Relaxed surfaces of Fe2CoNiSb8 (P-1)

Miller indices refer to the conventional cell with roughly a = 6.5 Å, b = 6.6 Å, c = 6.6 Å, alpha = 61.2°, beta = 90.0°, gamma = 90.0°. A slab's termination, or an adsorbate's site, needn't be the most stable one. Unless it was free, the lattice is the bulk crystal's, which may come from another functional.

A (010) slab (2 Co, 4 Fe, 2 Ni and 16 Sb atoms, net moment 0.1 μB), relaxed in r2SCAN with the first 12 atoms held:
24
Lattice="6.4703 0 0 -0.0035 6.5962 0 0 0 24.0952" pbc="T T F"
Sb 0.931 2.786 10.02
Sb 2.337 6.122 10.022
Fe 3.234 1.85 10.596
Ni -0.003 5.149 10.596
Sb 5.537 0.914 11.171
Sb 4.127 4.175 11.17
Sb 2.306 1.215 12.924
Sb 0.923 4.529 12.939
Fe 0 0.269 13.488
Co 3.233 3.567 13.488
Sb 5.543 2.604 14.037
Sb 4.16 5.919 14.052
Sb 0.994 1.297 7.105
Sb 2.337 4.669 7.098
Fe 0.041 3.617 7.795
Co 3.193 0.302 7.895
Sb 4.085 2.606 8.149
Sb 5.57 5.981 8.138
Sb 2.372 2.774 15.907
Sb 0.86 6.114 16.005
Ni 6.435 1.841 16.189
Fe 3.296 5.129 16.27
Sb 4.22 0.842 17.01
Sb 5.562 4.063 17.013

A (010) slab with H added as an adsorbate (2 Co, 4 Fe, 1 H, 2 Ni and 16 Sb atoms, net moment 0.9 μB), relaxed in r2SCAN with the first 12 atoms held:
25
Lattice="6.4703 0 0 -0.0035 6.5962 0 0 0 24.0952" pbc="T T F"
Sb 4.22 0.842 5.835
Sb 5.562 4.063 5.832
Fe 3.296 5.129 6.575
Ni 6.435 1.841 6.656
Sb 0.86 6.114 6.84
Sb 2.372 2.774 6.938
Sb 5.543 2.604 8.809
Sb 4.16 5.919 8.794
Fe 0 0.269 9.357
Co 3.233 3.567 9.357
Sb 2.306 1.215 9.921
Sb 0.923 4.529 9.906
Sb 5.545 0.844 11.662
Sb 4.121 4.167 11.681
Fe 3.236 1.839 12.326
Ni 6.434 5.13 12.267
Sb 0.884 2.778 12.818
Sb 2.278 6.049 12.84
Sb 5.509 5.961 14.701
Sb 4.048 2.625 14.787
Co 3.17 0.328 14.982
Fe -0.002 3.603 15.039
Sb 0.922 1.28 15.719
Sb 2.248 4.668 15.799
H 3.656 0.575 16.36

A (010) slab with H added as an adsorbate (2 Co, 4 Fe, 1 H, 2 Ni and 16 Sb atoms, net moment 0.4 μB), relaxed in r2SCAN with the first 12 atoms held:
25
Lattice="6.4703 0 0 -0.0035 6.5962 0 0 0 24.0952" pbc="T T F"
Sb 4.22 0.842 5.835
Sb 5.562 4.063 5.832
Fe 3.296 5.129 6.575
Ni 6.435 1.841 6.656
Sb 0.86 6.114 6.84
Sb 2.372 2.774 6.938
Sb 5.543 2.604 8.809
Sb 4.16 5.919 8.794
Fe 0 0.269 9.357
Co 3.233 3.567 9.357
Sb 2.306 1.215 9.921
Sb 0.923 4.529 9.906
Sb 5.525 0.873 11.723
Sb 4.135 4.133 11.685
Fe 3.242 1.828 12.23
Ni 6.439 5.103 12.31
Sb 0.966 2.744 12.812
Sb 2.303 6.069 12.772
Sb 4.084 2.604 14.669
Sb 5.508 6.004 14.67
Co 3.149 0.304 14.908
Fe 0.009 3.677 15.009
Sb 0.953 1.347 15.648
Sb 2.327 4.646 15.678
H 5.843 4.571 16.155

A (010) slab with H added as an adsorbate (2 Co, 4 Fe, 1 H, 2 Ni and 16 Sb atoms, net moment 0.8 μB), relaxed in r2SCAN with the first 12 atoms held:
25
Lattice="6.4703 0 0 -0.0035 6.5962 0 0 0 24.0952" pbc="T T F"
Sb 2.337 4.669 5.848
Sb 0.994 1.297 5.855
Fe 0.041 3.617 6.545
Co 3.193 0.302 6.645
Sb 4.085 2.606 6.899
Sb 5.57 5.981 6.888
Sb 0.931 2.786 8.77
Sb 2.337 6.122 8.772
Fe 3.234 1.85 9.346
Ni -0.003 5.149 9.346
Sb 5.537 0.914 9.921
Sb 4.127 4.175 9.92
Sb 2.325 1.273 11.647
Sb 0.926 4.585 11.707
Co 3.202 3.604 12.296
Fe 0.021 0.316 12.36
Sb 4.13 5.932 12.747
Sb 5.509 2.706 12.773
Sb 2.342 2.673 14.587
Sb 0.909 6.033 14.757
Ni 6.44 1.75 14.86
Fe 3.304 4.979 14.998
Sb 4.239 0.7 15.593
Sb 5.603 3.998 15.709
H 2.676 4.084 16.136

A (010) slab with H added as an adsorbate (2 Co, 4 Fe, 1 H, 2 Ni and 16 Sb atoms, net moment 0.4 μB), relaxed in r2SCAN with the first 12 atoms held:
25
Lattice="6.4703 0 0 -0.0035 6.5962 0 0 0 24.0952" pbc="T T F"
Sb 2.337 4.669 5.848
Sb 0.994 1.297 5.855
Fe 0.041 3.617 6.545
Co 3.193 0.302 6.645
Sb 4.085 2.606 6.899
Sb 5.57 5.981 6.888
Sb 0.931 2.786 8.77
Sb 2.337 6.122 8.772
Fe 3.234 1.85 9.346
Ni -0.003 5.149 9.346
Sb 5.537 0.914 9.921
Sb 4.127 4.175 9.92
Sb 2.294 1.206 11.662
Sb 0.926 4.503 11.69
Fe 0.013 0.235 12.234
Co 3.216 3.525 12.203
Sb 4.181 5.888 12.711
Sb 5.503 2.595 12.757
Sb 2.347 2.774 14.601
Sb 0.831 6.011 14.608
Ni 6.422 1.746 14.924
Fe 3.297 5.119 14.942
Sb 4.126 0.823 15.743
Sb 5.515 4.037 15.774
H 0.476 1.14 16.174

A (010) slab (2 Co, 4 Fe, 2 Ni and 16 Sb atoms, net moment 0.3 μB), relaxed in r2SCAN with the first 12 atoms held:
24
Lattice="6.4703 0 0 -0.0035 6.5962 0 0 0 24.0952" pbc="T T F"
Sb 2.337 4.669 5.848
Sb 0.994 1.297 5.855
Fe 0.041 3.617 6.545
Co 3.193 0.302 6.645
Sb 4.085 2.606 6.899
Sb 5.57 5.981 6.888
Sb 0.931 2.786 8.77
Sb 2.337 6.122 8.772
Fe 3.234 1.85 9.346
Ni -0.003 5.149 9.346
Sb 5.537 0.914 9.921
Sb 4.127 4.175 9.92
Sb 2.322 1.287 11.662
Sb 0.92 4.539 11.699
Co 3.199 3.585 12.243
Fe 0.014 0.277 12.309
Sb 5.481 2.68 12.818
Sb 4.128 5.92 12.756
Sb 2.347 2.812 14.676
Sb 0.853 6.144 14.812
Ni 6.417 1.87 14.939
Fe 3.289 5.165 15.008
Sb 4.206 0.87 15.75
Sb 5.542 4.088 15.785

A (010) slab with O added as an adsorbate (2 Co, 4 Fe, 2 Ni, 1 O and 16 Sb atoms, net moment 1.2 μB), relaxed in r2SCAN with the first 12 atoms held:
25
Lattice="6.4703 0 0 -0.0035 6.5962 0 0 0 24.0952" pbc="T T F"
Sb 2.337 4.669 5.848
Sb 0.994 1.297 5.855
Fe 0.041 3.617 6.545
Co 3.193 0.302 6.645
Sb 4.085 2.606 6.899
Sb 5.57 5.981 6.888
Sb 0.931 2.786 8.77
Sb 2.337 6.122 8.772
Fe 3.234 1.85 9.346
Ni -0.003 5.149 9.346
Sb 5.537 0.914 9.921
Sb 4.127 4.175 9.92
Sb 2.286 1.216 11.664
Sb 0.919 4.51 11.704
Fe 6.453 0.248 12.227
Co 3.223 3.53 12.239
Sb 4.162 5.871 12.699
Sb 5.511 2.609 12.794
Sb 2.452 2.696 14.639
Sb 0.889 6.197 14.573
Ni 0.029 1.876 14.929
Fe 3.366 5.086 15.051
Sb 5.831 4.134 15.732
Sb 4.42 1.443 16.389
O 3.753 6.171 16.384

A (010) slab with O added as an adsorbate (2 Co, 4 Fe, 2 Ni, 1 O and 16 Sb atoms, net moment 1 μB), relaxed in r2SCAN with the first 12 atoms held:
25
Lattice="6.4703 0 0 -0.0035 6.5962 0 0 0 24.0952" pbc="T T F"
Sb 4.22 0.842 5.835
Sb 5.562 4.063 5.832
Fe 3.296 5.129 6.575
Ni 6.435 1.841 6.656
Sb 0.86 6.114 6.84
Sb 2.372 2.774 6.938
Sb 5.543 2.604 8.809
Sb 4.16 5.919 8.794
Fe 0 0.269 9.357
Co 3.233 3.567 9.357
Sb 2.306 1.215 9.921
Sb 0.923 4.529 9.906
Sb 5.504 0.914 11.726
Sb 4.113 4.174 11.684
Fe 3.204 1.85 12.229
Ni 6.446 5.171 12.25
Sb 0.932 2.821 12.766
Sb 2.291 6.107 12.818
Sb 4.089 2.512 14.59
Sb 5.645 6.016 14.71
Co 3.243 0.248 14.949
Fe 0.088 3.612 15.124
Sb 2.562 4.582 15.729
Sb 1.157 0.702 16.395
O 0.419 2.547 16.49

A (010) slab (2 Co, 4 Fe, 2 Ni and 16 Sb atoms, net moment 0.2 μB), relaxed in r2SCAN with the first 12 atoms held:
24
Lattice="6.4703 0 0 -0.0035 6.5962 0 0 0 24.0952" pbc="T T F"
Sb 4.22 0.842 5.835
Sb 5.562 4.063 5.832
Fe 3.296 5.129 6.575
Ni 6.435 1.841 6.656
Sb 0.86 6.114 6.84
Sb 2.372 2.774 6.938
Sb 5.543 2.604 8.809
Sb 4.16 5.919 8.794
Fe 0 0.269 9.357
Co 3.233 3.567 9.357
Sb 2.306 1.215 9.921
Sb 0.923 4.529 9.906
Sb 5.507 0.885 11.738
Sb 4.129 4.158 11.687
Fe 3.231 1.855 12.23
Ni 6.437 5.145 12.252
Sb 0.956 2.778 12.767
Sb 2.288 6.093 12.781
Sb 4.056 2.595 14.689
Sb 5.528 5.969 14.716
Co 3.148 0.293 14.909
Fe 0.022 3.605 14.98
Sb 0.958 1.295 15.716
Sb 2.302 4.661 15.72
